Relaxed structures from a DFT study of an O vacancy in amorphous In-Ga-Zn oxide (In:Ga:Zn = 2:3:1)

They can include metastable forms and reference structures, such as a clean host or a free molecule. Learned potentials proposed many of the starting structures, and made any amorphous part.

A periodic cell (Ga36In24O101Zn12), relaxed in r2SCAN:
173
Lattice="12.9451 0 0 0 12.9451 0 0 0 12.9451" pbc="T T T"
O 0.709 1.241 0.146
In 0.069 3.292 0.111
Ga 3.581 9.18 0.077
O 11.013 12.732 0.241
In 2.89 5.745 0.322
O 10.397 9.068 0.341
O 5.666 0.128 0.362
Zn 5.03 3.317 0.437
Ga 12.791 6.74 0.398
In 9.84 11.009 0.432
In 7.699 0.42 0.455
O 6.935 3.439 0.583
O 0.794 11.529 0.664
O 6.498 6.46 0.891
O 9.172 1.944 1.028
O 1.635 4.157 1.127
O 7.189 9.38 1.292
O 1.454 6.912 1.425
In 2.047 0.505 1.475
O 3.867 2.095 1.487
O 0.029 9.176 1.481
O 4.211 4.757 1.611
In 8.16 7.543 1.651
In 10.991 1.191 1.814
O 8.872 5.308 1.914
O 11.674 6.835 1.891
O 8.562 11.865 1.942
O 11.878 3.071 1.982
Ga 11.159 8.691 1.991
O 3.183 9.391 1.951
Ga 7.813 2.874 2.171
Ga 12.861 11.179 2.294
In 5.144 0.582 2.414
O 7.062 1.235 2.443
Ga 2.877 3.486 2.371
O 11.065 10.653 2.388
In 10.841 4.933 2.457
Ga 1.522 8.648 2.537
Zn 5.548 5.857 2.623
Ga 7.225 10.666 2.586
O 12.777 0.057 2.765
O 9.603 8.351 2.939
O 3.231 12.49 2.899
O 5.573 11.36 2.975
Zn 0.948 5.85 3.136
Ga 3.849 10.701 3.128
O 1.863 2.021 3.188
O 6.503 4.149 3.415
O 1.083 10.323 3.462
Zn 0.191 2.973 3.614
O 8.98 3.367 3.634
O 7.25 6.764 3.675
O 10.424 0.742 3.801
O 2.33 4.634 3.795
Ga 8.204 5.147 3.806
In 9.805 11.692 3.807
O 12.405 4.793 3.899
O 1.154 7.596 4.02
O 8.196 10.475 4.197
O 4.561 6.531 4.258
O 4.805 1.652 4.373
O 9.885 5.912 4.518
Ga 12.402 0.154 4.628
Ga 9.796 7.781 4.654
In 2.793 0.88 4.779
Ga 5.583 3.325 4.762
O 3.405 10.225 4.896
Ga 3.302 5.495 5.092
O 11.491 11.561 5.116
In 9.282 1.911 5.222
O 12.614 1.892 5.188
O 11.351 8.672 5.162
Ga 1.61 10.745 5.175
O 1.195 12.52 5.306
O 7.796 0.393 5.39
In 6.076 7.207 5.51
Ga 0.154 8.02 5.492
O 5.988 9.321 5.541
In 11.435 5 5.786
O 4.345 4.144 5.853
Ga 7.675 9.965 5.889
O 8.506 8.114 5.958
O 4.12 12.497 6.024
O 6.743 2.816 6.131
In 5.886 0.748 6.153
Ga 4.794 10.663 6.21
O 10.186 3.434 6.322
O 0.806 9.574 6.396
O 7.371 5.562 6.455
O 12.613 6.603 6.522
O 2.446 6.213 6.554
O 9.963 0.482 6.734
O 2.309 1.938 6.667
In 11.426 10.251 6.702
Ga 0.477 2.287 6.802
O 6.545 11.539 6.803
O 0.097 4.064 6.977
O 9.085 10.672 6.989
Ga 8.379 12.532 7.024
Ga 8.534 6.728 7.299
Ga 6.689 4.124 7.456
O 5.343 7.263 7.529
Zn 3.654 3.302 7.568
Ga 1.032 5.544 7.609
Zn 3.106 0.343 7.711
O 10.187 5.928 7.658
O 4.783 1.475 7.859
O 4.486 10.166 8.011
Zn 3.714 6.431 8.081
O 12.698 1.321 8.223
O 11.033 8.785 8.221
O 2.095 11.779 8.226
In 10.005 3.75 8.342
Zn 10.81 0.331 8.388
In 2.385 9.746 8.415
O 5.202 4.429 8.538
O 11.768 11.454 8.519
O 7.552 0.334 8.616
Ga 11.474 6.989 8.625
O 7.964 3.545 8.695
O 2.485 4.634 8.704
O 7.955 7.713 8.693
Zn 5.97 11.603 8.784
In 9.022 9.468 8.879
Zn 0.508 12.482 8.879
O 0.269 6.511 9.02
In 5.925 8.532 9.063
O 3.04 7.916 9.23
O 10.033 1.864 9.382
O 7.168 10.266 9.439
O 0.609 9.394 9.537
O 11.595 4.217 9.622
Ga 4.834 1.292 9.721
Ga 7.915 1.901 9.658
O 3.026 1.549 9.804
Ga 11.881 10.1 9.882
In 12.237 2.269 10.083
O 5.154 12.521 10.315
O 6.133 2.424 10.367
Ga 5.504 4.187 10.363
O 10.695 6.752 10.381
In 8.858 12.129 10.358
Ga 2.362 4.311 10.525
In 1.346 7.642 10.514
O 10.2 9.519 10.617
O 0.379 0.334 10.684
O 1.173 3.005 11.094
Ga 10.938 5.072 11.133
O 6.188 8.434 11.176
Ga 1.971 1.226 11.286
O 6.384 5.509 11.251
O 8.314 1.092 11.353
O 3.99 4.043 11.479
O 9.352 4.227 11.516
O 1.829 5.831 11.474
O 12.295 10.865 11.577
Ga 10.265 7.999 11.734
O 11.498 2.353 11.989
O 12.569 7.988 12
Zn 9.617 2.379 12.063
O 2.038 9.168 12.058
Ga 4.588 12.253 12.077
Ga 5.777 7.001 12.197
O 8.077 11.408 12.241
Zn 6.711 9.948 12.331
O 2.97 0.117 12.396
Ga 12.687 12.6 12.359
O 8.92 7.045 12.611
Ga 0.396 9.743 12.624
O 4.766 10.48 12.552
In 7.959 5.122 12.737
O 12.034 5.177 12.658
O 4.088 7.411 12.811

A periodic cell (Ga36In24O101Zn12), relaxed in HSE06:
173
Lattice="12.9451 0 0 0 12.9451 0 0 0 12.9451" pbc="T T T"
In 0.064 3.283 0.113
Ga 3.589 9.183 0.066
O 0.719 1.244 0.154
In 2.883 5.746 0.311
O 10.417 9.073 0.306
O 11.027 12.718 0.257
O 5.67 0.125 0.359
Zn 5.026 3.331 0.447
Ga 12.807 6.74 0.376
In 9.849 11.007 0.439
In 7.698 0.402 0.451
O 6.935 3.452 0.617
O 0.8 11.534 0.655
O 6.487 6.459 0.92
O 9.163 1.912 1.029
O 1.626 4.154 1.12
O 7.191 9.385 1.312
O 1.459 6.908 1.413
In 2.075 0.521 1.457
O 3.869 2.099 1.5
O 0.035 9.174 1.456
O 4.19 4.764 1.604
In 8.126 7.547 1.687
In 10.977 1.178 1.823
O 8.891 5.306 1.921
O 11.68 6.831 1.86
O 3.188 9.394 1.939
O 8.576 11.853 1.939
O 11.852 3.062 1.972
Ga 11.161 8.677 1.958
Ga 7.816 2.844 2.175
Ga 12.867 11.178 2.271
In 5.144 0.584 2.412
O 7.054 1.214 2.428
Ga 2.864 3.493 2.365
In 10.854 4.945 2.44
O 11.076 10.63 2.378
Ga 1.524 8.65 2.512
Zn 5.534 5.841 2.646
Ga 7.227 10.681 2.592
O 12.749 0.043 2.768
O 9.614 8.332 2.923
O 3.237 12.497 2.878
O 5.57 11.363 2.961
Zn 0.953 5.851 3.136
Ga 3.848 10.706 3.115
O 1.861 2.022 3.184
O 6.492 4.156 3.442
O 1.094 10.328 3.43
Zn 0.169 2.95 3.604
O 8.953 3.345 3.637
O 7.268 6.759 3.689
O 10.395 0.721 3.79
O 2.343 4.65 3.787
Ga 8.208 5.133 3.79
In 9.835 11.663 3.796
O 12.397 4.782 3.879
O 1.139 7.608 3.993
O 8.202 10.493 4.199
O 4.582 6.525 4.296
O 4.803 1.654 4.374
O 9.883 5.902 4.519
Ga 12.421 0.128 4.627
Ga 9.782 7.771 4.645
In 2.795 0.883 4.764
Ga 5.573 3.328 4.783
O 3.408 10.235 4.881
Ga 3.305 5.491 5.1
Ga 1.609 10.727 5.149
O 11.486 11.557 5.127
In 9.294 1.897 5.217
O 12.61 1.867 5.186
O 11.329 8.658 5.167
O 1.213 12.505 5.284
O 7.773 0.434 5.423
In 6.095 7.214 5.528
Ga 0.135 8.015 5.464
O 5.991 9.32 5.548
In 11.44 4.994 5.772
O 4.315 4.128 5.856
Ga 7.669 9.983 5.887
O 8.5 8.114 5.954
O 4.121 12.502 6.006
In 5.871 0.76 6.164
O 6.707 2.831 6.164
Ga 4.791 10.664 6.208
O 10.189 3.434 6.31
O 0.756 9.582 6.346
O 7.363 5.582 6.496
O 12.636 6.575 6.467
O 2.295 1.92 6.649
O 2.45 6.209 6.559
O 9.951 0.482 6.726
In 11.468 10.231 6.699
Ga 0.472 2.28 6.797
O 6.535 11.544 6.792
O 0.093 4.054 6.968
O 9.07 10.683 6.987
Ga 8.365 12.543 7.029
Ga 8.555 6.737 7.3
Ga 6.694 4.133 7.482
Zn 3.643 3.307 7.58
Ga 1.02 5.541 7.596
O 5.363 7.287 7.559
Zn 3.102 0.326 7.67
O 10.197 5.928 7.666
O 4.76 1.458 7.864
O 4.474 10.188 8.002
Zn 3.699 6.492 8.066
O 12.701 1.331 8.233
O 11.034 8.782 8.217
In 10.012 3.733 8.325
O 2.098 11.795 8.275
Zn 10.822 0.335 8.361
In 2.43 9.791 8.515
O 11.776 11.44 8.51
O 7.548 0.34 8.613
O 5.211 4.431 8.558
O 7.982 3.541 8.701
O 2.467 4.626 8.703
Ga 11.445 6.99 8.659
O 8.016 7.724 8.704
Zn 5.96 11.581 8.788
In 9.035 9.511 8.855
Zn 0.495 12.488 8.898
O 0.246 6.514 8.998
In 6.002 8.494 9.091
O 3.02 7.931 9.243
O 10.047 1.862 9.374
O 7.161 10.241 9.415
O 0.612 9.394 9.531
O 11.563 4.212 9.633
Ga 4.826 1.295 9.722
Ga 7.909 1.896 9.654
O 3.039 1.61 9.845
Ga 11.884 10.097 9.883
In 12.23 2.276 10.088
O 5.133 12.523 10.31
O 6.133 2.424 10.354
Ga 5.503 4.184 10.376
O 10.693 6.754 10.422
In 8.901 12.158 10.374
Ga 2.366 4.296 10.52
In 1.334 7.63 10.5
O 10.195 9.51 10.595
O 0.379 0.346 10.698
O 1.157 3.012 11.099
Ga 10.936 5.064 11.151
O 6.2 8.419 11.194
Ga 1.967 1.239 11.291
O 6.379 5.496 11.286
O 8.315 1.102 11.352
O 3.991 4.046 11.483
O 1.853 5.831 11.457
O 9.357 4.245 11.582
O 12.309 10.865 11.568
Ga 10.167 8.008 11.719
O 11.5 2.351 11.988
O 12.643 7.984 11.984
O 2.069 9.206 12.026
Zn 9.616 2.384 12.077
Ga 4.588 12.256 12.075
Ga 5.778 6.994 12.22
O 8.1 11.412 12.246
Zn 6.717 9.948 12.349
O 2.976 0.129 12.395
Ga 12.696 12.598 12.364
O 4.775 10.484 12.544
O 8.855 7.075 12.632
Ga 0.417 9.737 12.6
O 12.055 5.172 12.651
In 7.949 5.128 12.77
O 4.09 7.41 12.817
